Relaxed crystal structures

Ti2V8Cd2Al4C5 (P-3m1), relaxed in r2SCAN:
{"group": "P-3m1", "cell": {"a": 2.934, "c": 35.905}, "sites": [["C", "1a", 0, 0, 0], ["V", "2d", "1/3", "2/3", 0.0306], ["Al", "2d", "2/3", "1/3", 0.0904], ["V", "2d", "1/3", "2/3", 0.15], ["C", "2c", 0, 0, 0.1807], ["V", "2d", "2/3", "1/3", 0.2113], ["Al", "2d", "1/3", "2/3", 0.271], ["V", "2d", "2/3", "1/3", 0.3309], ["C", "2c", 0, 0, 0.3617], ["Ti", "2d", "1/3", "2/3", 0.3949], ["Cd", "2d", "2/3", "1/3", 0.4637]]}
